Relaxed point defects in Cd5S12Li12Hg (C2)

Each is one defect in a periodic cell, named by the atoms that it adds and removes. Nearby atoms may have rearranged, and its site needn't be the most stable one. Unless it was free, the lattice is the bulk crystal's, which may come from another functional.

One interstitial Li atom (Cd40Hg8Li97S96, charge +1), loosely relaxed in r2SCAN+rVV10:
241
Lattice="0 -11.5415 0 11.4465 -5.7708 0.1035 -0.2532 0 35.2342" pbc="T T T"
S 4.281 -12.985 1.52
S 1.408 -10.11 1.528
S 1.404 -4.336 1.501
S 9.991 -13.01 1.591
S 7.145 -10.073 1.57
S 4.289 -7.218 1.561
S 10.013 -7.234 1.58
S 7.116 -4.325 1.555
Cd 2.871 -11.533 2.997
Cd 8.554 -11.544 3.032
Cd 2.784 -5.798 2.994
Cd 8.552 -5.78 2.977
Cd -0.021 -2.894 2.972
Cd 5.672 -2.893 3.023
Cd 11.388 -14.458 3.111
Cd 5.708 -8.648 3.052
S 7.069 -12.956 4.544
S 1.376 -7.244 4.531
S 4.198 -4.324 4.508
S 1.421 -1.461 4.487
S 4.26 -10.081 4.551
S 10.01 -10.142 4.568
S 7.157 -7.173 4.649
S 9.914 -15.928 4.68
Cd 0.111 -11.539 6.004
Cd -0.023 -5.777 6.03
Cd 8.534 -14.254 6.082
Cd 5.628 -11.548 6.083
Cd 8.526 -8.841 6.08
Cd 2.803 -8.665 6.054
Cd 5.482 -5.79 6.05
Cd 2.799 -2.889 6.055
Li 8.514 -5.774 6.175
S 4.23 -13.013 7.642
S 1.373 -10.096 7.639
S 9.895 -7.171 7.609
S 7.128 -4.386 7.582
S 1.349 -4.314 7.616
S 9.959 -12.97 7.712
S 7.065 -10.128 7.687
S 4.201 -7.232 7.667
Li 2.791 -11.557 8.91
Li 5.631 -8.677 8.944
Li 2.764 -5.767 8.91
Li 5.659 -2.919 8.912
Li 11.369 -14.421 8.996
Li 8.502 -11.548 8.975
Li 11.342 -8.635 8.963
Li 11.365 -17.295 9.142
Li 8.526 -14.432 9.114
Li 5.629 -11.577 9.104
Li 2.774 -8.663 9.092
Li 8.475 -8.663 9.111
Li 5.635 -5.802 9.089
Li 8.501 -5.777 9.074
Li 2.777 -2.892 9.068
Li 11.369 -11.519 9.155
S 1.324 -1.444 10.346
S 9.921 -15.875 10.447
S 7.067 -13.01 10.402
S 4.202 -10.109 10.391
S 9.916 -10.083 10.428
S 1.333 -7.212 10.365
S 7.061 -7.217 10.42
S 4.213 -4.336 10.372
Li 2.754 -11.547 11.784
Li 5.623 -11.547 11.849
Li 8.482 -11.548 11.836
Li 2.758 -8.654 11.831
Li 5.618 -8.667 11.82
Li 2.762 -5.776 11.785
Li 2.758 -2.883 11.816
Li 5.62 -2.895 11.809
Li 8.479 -14.426 11.881
Li 11.345 -14.428 11.872
Li 11.341 -11.534 11.902
Li 8.485 -8.655 11.879
Li 11.343 -8.658 11.861
Li 5.619 -5.767 11.853
Li 8.481 -5.778 11.877
Li 11.345 -5.772 11.906
S 4.186 -12.988 13.195
S 1.324 -10.101 13.176
S 7.049 -10.104 13.225
S 4.187 -7.215 13.201
S 1.326 -4.327 13.169
S 7.047 -4.33 13.234
S 9.908 -12.983 13.252
S 9.911 -7.215 13.26
Li 5.673 -14.38 14.642
Li 5.674 -11.589 14.649
Li 2.814 -11.497 14.613
Li 2.813 -8.702 14.628
Li -0.048 -8.608 14.591
Li 5.675 -8.613 14.642
Li -0.047 -5.815 14.598
Li 2.813 -5.723 14.613
Li 2.813 -2.931 14.622
Li -0.046 -2.839 14.591
Li -0.047 -0.044 14.605
Li 8.537 -14.471 14.681
Li 8.537 -11.495 14.668
Li 8.537 -8.704 14.679
Li 5.674 -5.819 14.656
Li 8.538 -5.725 14.684
S 7.145 -12.983 15.919
S 4.284 -10.101 15.893
S 10.009 -10.099 15.947
S 1.423 -7.211 15.868
S 7.146 -7.218 15.922
S 4.283 -4.327 15.893
S 1.425 -1.443 15.87
S 10.011 -15.865 15.951
Hg -0.116 -7.216 17.631
Hg -0.115 -1.449 17.632
Hg 8.47 -15.869 17.713
Hg 5.606 -12.987 17.684
Hg 2.744 -10.104 17.657
Hg 8.47 -10.102 17.71
Hg 5.607 -7.218 17.686
Hg 2.744 -4.331 17.657
S 4.042 -12.984 19.413
S 1.18 -10.098 19.386
S 6.903 -10.098 19.438
S 4.042 -7.213 19.413
S 1.18 -4.327 19.386
S 6.903 -4.327 19.439
S 9.764 -12.985 19.464
S 9.764 -7.213 19.463
Li 8.375 -14.475 20.735
Li 5.514 -14.377 20.719
Li 5.514 -11.589 20.708
Li 2.652 -11.492 20.692
Li 8.375 -11.492 20.744
Li 2.652 -8.704 20.682
Li 8.376 -8.704 20.734
Li 5.514 -8.607 20.719
Li 5.513 -5.819 20.709
Li 2.652 -5.721 20.691
Li 8.375 -5.722 20.744
Li 2.652 -2.933 20.682
Li 11.237 -14.377 20.769
Li 11.237 -11.589 20.759
Li 11.237 -8.606 20.77
Li 11.237 -5.819 20.759
S 7.003 -12.984 22.132
S 4.141 -10.099 22.105
S 1.279 -7.214 22.079
S 7.003 -7.214 22.131
S 4.141 -4.328 22.105
S 1.279 -1.443 22.079
S 9.864 -15.87 22.157
S 9.865 -10.099 22.157
Li 5.569 -14.43 23.546
Li 8.431 -14.423 23.531
Li -0.155 -11.538 23.453
Li 2.707 -11.545 23.519
Li 5.569 -11.538 23.505
Li -0.155 -8.659 23.493
Li 2.707 -8.652 23.478
Li 5.569 -8.659 23.546
Li 8.431 -8.652 23.531
Li -0.155 -5.767 23.453
Li 2.707 -5.774 23.519
Li 5.569 -5.767 23.505
Li -0.155 -2.888 23.494
Li 2.707 -2.881 23.479
Li 8.43 -11.545 23.572
Li 8.43 -5.774 23.572
S 4.128 -12.984 24.921
S 1.266 -10.099 24.895
S 6.99 -10.098 24.947
S 4.128 -7.213 24.921
S 1.266 -4.328 24.895
S 6.99 -4.328 24.948
S 9.851 -12.984 24.973
S 9.851 -7.213 24.973
Li -0.174 -11.543 26.202
Li 2.688 -8.657 26.226
Li -0.175 -5.772 26.201
Li 2.688 -2.887 26.227
Li 8.411 -14.428 26.28
Li 5.55 -11.543 26.253
Li 8.41 -8.657 26.279
Li 5.549 -5.771 26.253
Li 5.548 -14.427 26.421
Li 2.686 -11.542 26.394
Li 8.41 -11.542 26.447
Li -0.176 -8.657 26.367
Li 5.548 -8.656 26.42
Li 2.686 -5.771 26.394
Li 8.41 -5.77 26.448
Li -0.176 -2.886 26.368
S 1.244 -7.215 27.646
S 1.245 -1.445 27.647
S 9.83 -15.87 27.726
S 6.969 -12.985 27.699
S 4.106 -10.099 27.671
S 9.829 -10.099 27.725
S 6.967 -7.213 27.699
S 4.105 -4.328 27.673
Cd -0.198 -11.54 29.206
Cd 2.661 -8.658 29.229
Cd -0.199 -5.77 29.204
Cd 2.662 -2.886 29.233
Cd 8.388 -14.426 29.283
Cd 5.522 -11.542 29.255
Cd 8.382 -8.658 29.282
Cd 5.524 -5.768 29.257
S 1.22 -10.1 30.735
S 1.219 -4.329 30.735
S 4.077 -12.983 30.762
S 9.804 -12.988 30.812
S 6.94 -10.099 30.788
S 4.076 -7.214 30.756
S 9.803 -7.218 30.811
S 6.944 -4.324 30.785
Cd 2.638 -11.539 32.238
Cd -0.222 -8.658 32.206
Cd 2.631 -5.775 32.238
Cd -0.23 -2.893 32.21
Cd 5.497 -14.426 32.26
Cd 8.361 -11.542 32.281
Cd 5.489 -8.659 32.261
Cd 8.357 -5.772 32.278
S 1.191 -7.226 33.75
S 1.192 -1.447 33.739
S 9.779 -15.874 33.812
S 6.912 -12.976 33.793
S 4.047 -10.098 33.779
S 9.777 -10.111 33.825
S 6.916 -7.215 33.79
S 4.049 -4.326 33.765
Cd 2.603 -2.895 35.237
Cd -0.247 -0.003 35.202
Cd 8.323 -14.435 35.27
Cd 11.183 -11.559 35.318
Cd 5.478 -11.53 35.265
Cd 2.608 -8.661 35.256
Cd 8.335 -8.659 35.27
Cd 5.456 -5.782 35.252

One interstitial Hg atom (Cd40Hg9Li96S96, charge +2), loosely relaxed in r2SCAN+rVV10:
241
Lattice="0 -11.5415 0 11.4465 -5.7708 0.1035 -0.2532 0 35.2342" pbc="T T T"
S 4.289 -13.015 1.545
S 1.423 -10.128 1.517
S 4.287 -7.243 1.539
S 1.424 -4.357 1.514
S 10.011 -13.016 1.594
S 7.149 -10.131 1.567
S 10.01 -7.243 1.592
S 7.148 -4.359 1.567
Cd 2.85 -11.563 3.027
Cd -0.01 -8.679 2.999
Cd 2.85 -5.793 3.025
Cd -0.011 -2.907 3.001
Cd 8.576 -11.565 3.077
Cd 5.713 -8.68 3.053
Cd 8.573 -5.794 3.078
Cd 5.715 -2.908 3.053
S 1.414 -7.247 4.526
S 1.417 -1.473 4.529
S 10.002 -15.9 4.602
S 7.141 -13.015 4.579
S 4.276 -10.13 4.555
S 10.002 -10.133 4.605
S 7.138 -7.244 4.581
S 4.278 -4.357 4.552
Cd 5.706 -11.562 6.046
Cd 2.843 -8.675 6.024
Cd -0.016 -5.794 5.998
Cd 5.7 -5.793 6.048
Cd 2.843 -2.909 6.022
Cd -0.016 -0.017 5.997
Cd 8.57 -14.447 6.074
Cd 8.568 -8.677 6.072
S 4.274 -13.021 7.646
S 1.412 -10.131 7.625
S 1.417 -4.371 7.624
S 10.005 -13.024 7.701
S 7.136 -10.135 7.671
S 10 -7.253 7.698
S 4.269 -7.248 7.65
S 7.134 -4.365 7.67
Li -0.025 -8.693 8.849
Li -0.025 -2.929 8.829
Li 2.837 -11.575 8.854
Li 8.562 -11.578 8.905
Li 5.695 -8.691 8.884
Li 2.833 -5.811 8.877
Li 8.557 -5.81 8.904
Li 5.7 -2.92 8.88
Li 5.697 -11.575 9.043
Li 2.833 -8.688 9.034
Li -0.021 -5.814 9.009
Li 5.694 -5.807 9.045
Li 2.837 -2.927 9.012
Li -0.027 -0.038 8.988
Li 8.561 -14.466 9.067
Li 8.559 -8.696 9.072
S 7.121 -13.018 10.431
S 4.254 -10.127 10.419
S 7.108 -7.252 10.435
S 1.395 -7.249 10.418
S 4.249 -4.37 10.423
S 1.394 -1.482 10.385
S 9.977 -15.907 10.463
S 9.984 -10.139 10.47
Li 2.818 -11.576 11.726
Li -0.049 -8.706 11.742
Li -0.054 -2.92 11.711
Li 2.816 -2.919 11.744
Li -0.058 -0.043 11.72
Li 8.541 -14.455 11.814
Li 5.69 -11.561 11.781
Li 8.551 -11.592 11.787
Li 2.81 -8.693 11.799
Li 5.674 -8.686 11.777
Li 8.53 -8.698 11.815
Li -0.05 -5.805 11.777
Li 2.81 -5.809 11.779
Li 5.668 -5.822 11.793
Li 8.522 -5.802 11.777
Li 5.683 -2.92 11.752
S 4.275 -13 13.225
S 1.358 -10.176 13.216
S 7.112 -10.139 13.247
S 7.077 -4.351 13.241
S 1.358 -4.327 13.249
S 9.97 -13.05 13.303
S 4.225 -7.259 13.29
S 9.906 -7.245 13.27
Li 2.784 -11.614 14.542
Li 2.826 -2.867 14.451
Li 8.598 -14.568 14.587
Li 5.719 -14.422 14.618
Li 5.785 -11.617 14.581
Li 8.603 -11.546 14.599
Li 2.823 -8.817 14.612
Li 5.629 -8.79 14.622
Li -0.023 -8.708 14.65
Li 8.49 -8.703 14.637
Li 11.285 -8.663 14.644
Li -0.001 -5.895 14.604
Li 8.445 -5.8 14.629
Li 11.306 -5.825 14.562
Li 5.589 -5.716 14.552
Li 2.801 -5.76 14.654
S 4.237 -10.337 15.923
S 1.511 -7.285 15.914
S 1.319 -1.502 15.875
S 9.976 -16 16.037
S 7.222 -13.052 16.018
S 10.002 -10.162 15.96
S 6.891 -7.172 15.982
S 4.137 -4.206 15.972
Hg 1.999 -3.359 17.428
Hg 1.012 -11.357 17.534
Hg 5.46 -12.874 17.592
Hg 8.574 -7.053 17.627
Hg 8.447 -10.318 17.696
Hg 4.165 -8.83 17.688
Hg 8.682 -14.859 17.751
Hg 0.14 -7.02 17.773
Hg 5.293 -5.373 17.771
S 3.922 -13.037 19.328
S 1.231 -9.907 19.347
S 4.214 -7.152 19.35
S 1.208 -4.538 19.329
S 9.703 -12.992 19.364
S 6.874 -10.139 19.41
S 6.997 -4.345 19.355
S 9.992 -7.182 19.468
Li 2.629 -11.46 20.623
Li 5.441 -11.628 20.683
Li -0.149 -11.434 20.67
Li 11.282 -8.761 20.689
Li 8.426 -8.664 20.723
Li 2.704 -8.624 20.716
Li 2.654 -5.813 20.677
Li 2.613 -3.029 20.674
Li 5.46 -2.892 20.663
Li 11.151 -14.413 20.789
Li 11.169 -11.597 20.824
Li 8.288 -11.503 20.792
Li 5.601 -8.612 20.755
Li 5.647 -5.787 20.84
Li 8.468 -5.81 20.761
Li 8.341 -14.471 20.858
S 4.11 -10.086 22.03
S 1.208 -7.243 22.023
S 4.105 -4.395 22.042
S 1.234 -1.465 21.974
S 6.918 -13.02 22.083
S 9.803 -10.134 22.119
S 6.999 -7.229 22.128
S 9.792 -15.868 22.152
Li 2.647 -11.571 23.49
Li 5.503 -11.554 23.508
Li 2.644 -8.686 23.498
Li 2.643 -5.804 23.529
Li 2.645 -2.903 23.469
Li 5.5 -2.925 23.548
Li 11.224 -14.454 23.628
Li 8.352 -14.443 23.591
Li 8.364 -11.571 23.599
Li 11.224 -11.559 23.591
Li 5.517 -8.678 23.571
Li 8.383 -8.688 23.557
Li 11.237 -8.672 23.578
Li 5.512 -5.806 23.561
Li 8.376 -5.788 23.613
Li 11.235 -5.809 23.565
S 1.209 -10.131 24.845
S 1.209 -4.35 24.842
S 4.063 -13.01 24.86
S 9.786 -13.007 24.947
S 6.927 -10.128 24.912
S 4.062 -7.244 24.886
S 9.801 -7.242 24.937
S 6.921 -4.353 24.926
Li 2.627 -2.913 26.238
Li 8.348 -14.458 26.32
Li 5.485 -11.577 26.269
Li 11.214 -11.564 26.333
Li 2.624 -8.691 26.251
Li 8.352 -8.685 26.303
Li 5.484 -5.803 26.29
Li 11.215 -5.799 26.326
Li 2.626 -11.573 26.393
Li 5.486 -8.691 26.444
Li 2.625 -5.798 26.41
Li 5.484 -2.914 26.436
Li 11.21 -14.455 26.497
Li 8.347 -11.568 26.477
Li 11.214 -8.682 26.482
Li 8.351 -5.803 26.476
S 4.044 -10.135 27.648
S 1.189 -7.241 27.625
S 4.045 -4.356 27.65
S 1.192 -1.471 27.62
S 9.775 -15.9 27.708
S 6.905 -13.015 27.68
S 9.777 -10.124 27.704
S 6.908 -7.246 27.68
Cd 2.619 -8.672 29.248
Cd 2.615 -2.898 29.248
Cd 8.34 -14.441 29.305
Cd 5.474 -11.556 29.276
Cd 11.203 -11.555 29.329
Cd 8.342 -8.67 29.305
Cd 5.476 -5.783 29.277
Cd 11.209 -5.789 29.327
S 4.048 -13.012 30.749
S 1.188 -10.128 30.719
S 4.049 -7.243 30.749
S 1.186 -4.356 30.723
S 9.773 -13.011 30.797
S 6.906 -10.129 30.773
S 9.777 -7.241 30.8
S 6.909 -4.358 30.774
Cd 2.612 -11.561 32.25
Cd 2.613 -5.791 32.247
Cd 11.198 -14.447 32.326
Cd 8.335 -11.562 32.299
Cd 5.475 -8.677 32.274
Cd 11.198 -8.677 32.328
Cd 8.337 -5.793 32.3
Cd 5.473 -2.907 32.276
S 1.183 -7.24 33.732
S 1.176 -1.473 33.733
S 9.764 -15.903 33.81
S 6.9 -13.013 33.783
S 4.043 -10.127 33.757
S 9.764 -10.128 33.809
S 6.901 -7.245 33.782
S 4.039 -4.362 33.758
Cd 8.33 -14.448 35.305
Cd 5.467 -11.563 35.28
Cd 11.191 -11.561 35.331
Cd 2.606 -8.676 35.255
Cd 8.329 -8.678 35.305
Cd 5.468 -5.792 35.279
Cd 11.191 -5.791 35.333
Cd 2.608 -2.905 35.255

One interstitial Hg atom (Cd40Hg9Li96S96, charge +1, atomic moments summing to 0.7 μB), loosely relaxed in r2SCAN+rVV10:
241
Lattice="0 -11.5415 0 11.4465 -5.7708 0.1035 -0.2532 0 35.2342" pbc="T T T"
S 4.284 -13.012 1.541
S 1.421 -10.129 1.516
S 4.282 -7.241 1.536
S 1.424 -4.358 1.515
S 10.008 -13.015 1.593
S 7.144 -10.129 1.563
S 10.007 -7.24 1.592
S 7.146 -4.356 1.565
Cd 2.85 -11.562 3.033
Cd -0.011 -8.677 3.005
Cd 2.85 -5.793 3.034
Cd -0.012 -2.905 3.006
Cd 8.573 -11.561 3.082
Cd 5.708 -8.677 3.056
Cd 8.572 -5.788 3.082
Cd 5.711 -2.905 3.055
S 1.411 -7.242 4.526
S 1.412 -1.468 4.528
S 9.998 -15.894 4.602
S 7.137 -13.013 4.576
S 4.271 -10.124 4.555
S 9.999 -10.126 4.606
S 7.134 -7.237 4.575
S 4.276 -4.352 4.551
Cd -0.018 -11.551 6.003
Cd 5.706 -11.557 6.048
Cd 2.839 -8.668 6.032
Cd -0.018 -5.787 6.003
Cd 2.84 -2.901 6.026
Cd 8.567 -14.441 6.08
Cd 8.564 -8.666 6.075
Cd 5.702 -5.787 6.053
S 4.271 -13.008 7.63
S 1.406 -10.119 7.613
S 4.266 -7.234 7.637
S 1.413 -4.358 7.61
S 10.001 -13.014 7.686
S 7.13 -10.12 7.656
S 9.995 -7.238 7.685
S 7.132 -4.357 7.657
Li -0.024 -2.909 8.836
Li 2.835 -11.56 8.863
Li 8.56 -11.565 8.903
Li -0.029 -8.68 8.854
Li 5.692 -8.676 8.888
Li 2.833 -5.794 8.878
Li 8.557 -5.794 8.915
Li 5.698 -2.907 8.883
Li 5.693 -11.563 9.045
Li 2.829 -8.674 9.039
Li -0.023 -5.8 9.009
Li 2.836 -2.91 9.021
Li -0.028 -0.026 9.004
Li 8.56 -14.458 9.076
Li 8.557 -8.682 9.071
Li 5.693 -5.793 9.055
S 9.982 -15.893 10.448
S 7.124 -13.011 10.401
S 4.256 -10.106 10.392
S 9.991 -10.121 10.436
S 1.399 -7.233 10.392
S 7.117 -7.23 10.418
S 4.256 -4.352 10.404
S 1.408 -1.459 10.361
Li 2.824 -11.545 11.745
Li -0.042 -8.689 11.739
Li -0.031 -2.9 11.717
Li 5.686 -14.441 11.754
Li 8.547 -14.443 11.829
Li -0.032 -11.562 11.755
Li 5.693 -11.551 11.772
Li 8.56 -11.582 11.769
Li 2.818 -8.675 11.811
Li 5.688 -8.674 11.769
Li 8.552 -8.676 11.796
Li -0.045 -5.781 11.77
Li 2.817 -5.788 11.766
Li 5.68 -5.794 11.816
Li 8.545 -5.794 11.786
Li 2.825 -2.89 11.756
S 4.272 -12.956 13.185
S 7.125 -10.15 13.176
S 1.371 -10.138 13.21
S 9.99 -7.239 13.229
S 1.367 -4.315 13.206
S 7.092 -4.33 13.24
S 9.977 -13.023 13.264
S 4.25 -7.244 13.264
Li 8.601 -8.774 14.52
Li 2.828 -2.819 14.47
Li 8.587 -14.499 14.632
Li 5.735 -14.34 14.571
Li 2.772 -11.61 14.6
Li 5.785 -11.585 14.594
Li 8.58 -11.553 14.585
Li 2.839 -8.781 14.631
Li 5.659 -8.813 14.585
Li 0.011 -8.641 14.597
Li 0.002 -5.855 14.591
Li 5.669 -5.767 14.603
Li 8.576 -5.774 14.573
Li 2.832 -5.721 14.579
Li -0.032 -0.103 14.574
Li 11.34 -8.663 14.716
S 7.15 -7.322 15.723
S 4.206 -4.181 15.845
S 4.258 -10.266 15.922
S 9.987 -10.195 15.942
S 1.522 -7.226 15.906
S 1.373 -1.562 15.905
S 10.021 -15.888 15.979
S 7.192 -13.008 15.985
Hg 2.494 -4.097 17.499
Hg 5.488 -12.918 17.612
Hg 1.237 -11.569 17.649
Hg 8.594 -7.24 17.582
Hg 8.434 -10.438 17.679
Hg 4.089 -8.805 17.724
Hg 0.006 -7.215 17.681
Hg 5.585 -5.76 17.656
Hg 8.597 -15.43 17.796
S 1.21 -9.969 19.345
S 1.101 -4.41 19.341
S 3.956 -12.995 19.373
S 9.695 -13.018 19.369
S 6.872 -10.124 19.41
S 4.026 -7.252 19.489
S 9.851 -7.135 19.537
S 6.987 -4.203 19.524
Li 2.575 -2.981 20.631
Li 5.449 -11.593 20.697
Li 2.62 -11.467 20.663
Li 11.22 -8.673 20.695
Li 8.357 -8.649 20.731
Li 2.525 -5.794 20.669
Li 5.552 -5.812 20.735
Li 5.434 -2.815 20.73
Li 11.259 -17.196 20.777
Li 11.132 -14.423 20.779
Li 11.136 -11.624 20.756
Li 8.3 -11.495 20.769
Li 2.634 -8.682 20.782
Li 5.514 -8.636 20.77
Li 8.381 -5.75 20.822
Li 8.376 -14.406 20.895
S 4.067 -4.376 22.039
S 1.207 -1.445 22.008
S 6.923 -12.978 22.143
S 4.084 -10.113 22.102
S 9.795 -10.118 22.122
S 1.16 -7.254 22.066
S 6.933 -7.221 22.145
S 9.789 -15.86 22.206
Li 2.632 -11.568 23.512
Li 5.494 -11.548 23.527
Li 2.624 -8.68 23.513
Li 8.361 -8.675 23.542
Li 2.623 -5.801 23.509
Li 5.48 -5.788 23.523
Li 2.63 -2.901 23.451
Li 8.34 -14.428 23.602
Li 11.209 -14.445 23.637
Li 8.356 -11.551 23.596
Li 11.203 -11.554 23.566
Li 5.495 -8.67 23.577
Li 11.22 -8.67 23.567
Li 8.351 -5.786 23.615
Li 11.221 -5.794 23.569
Li 5.488 -2.917 23.552
S 4.052 -13.01 24.891
S 1.198 -10.125 24.882
S 6.92 -10.113 24.941
S 4.046 -7.231 24.905
S 1.196 -4.344 24.853
S 6.905 -4.346 24.944
S 9.774 -12.993 24.977
S 9.786 -7.237 24.953
Li 2.619 -2.912 26.227
Li 8.34 -14.448 26.317
Li 5.481 -11.57 26.27
Li 11.21 -11.557 26.32
Li 2.619 -8.682 26.251
Li 8.347 -8.676 26.298
Li 5.476 -5.798 26.276
Li 11.204 -5.795 26.321
Li 2.619 -11.566 26.399
Li 5.482 -8.679 26.442
Li 2.617 -5.79 26.395
Li 5.477 -2.906 26.437
Li 11.204 -14.445 26.495
Li 8.342 -11.557 26.475
Li 11.207 -8.675 26.466
Li 8.342 -5.792 26.469
S 1.186 -7.232 27.637
S 1.183 -1.469 27.63
S 9.769 -15.894 27.72
S 6.902 -13.007 27.696
S 4.042 -10.127 27.663
S 9.776 -10.114 27.716
S 6.905 -7.237 27.694
S 4.039 -4.353 27.661
Cd 2.615 -8.665 29.245
Cd 2.611 -2.895 29.24
Cd 8.338 -14.435 29.303
Cd 5.473 -11.548 29.275
Cd 11.2 -11.549 29.322
Cd 8.342 -8.665 29.299
Cd 5.471 -5.778 29.271
Cd 11.203 -5.787 29.32
S 4.042 -13.008 30.745
S 1.185 -10.125 30.718
S 4.046 -7.237 30.747
S 1.184 -4.352 30.721
S 9.771 -13.003 30.799
S 6.909 -10.121 30.774
S 9.772 -7.236 30.802
S 6.905 -4.354 30.774
Cd 2.609 -11.559 32.244
Cd 2.61 -5.788 32.242
Cd 11.196 -14.445 32.317
Cd 8.334 -11.555 32.296
Cd 5.472 -8.672 32.266
Cd 11.196 -8.674 32.321
Cd 8.334 -5.787 32.297
Cd 5.468 -2.9 32.267
S 1.179 -7.241 33.732
S 1.176 -1.471 33.734
S 9.765 -15.898 33.813
S 6.899 -13.009 33.784
S 4.042 -10.126 33.755
S 9.762 -10.124 33.811
S 6.899 -7.243 33.783
S 4.037 -4.357 33.758
Cd 8.327 -14.444 35.304
Cd 5.463 -11.561 35.279
Cd 11.189 -11.562 35.331
Cd 2.602 -8.679 35.252
Cd 8.326 -8.674 35.305
Cd 5.466 -5.79 35.278
Cd 11.19 -5.791 35.333
Cd 2.604 -2.905 35.254
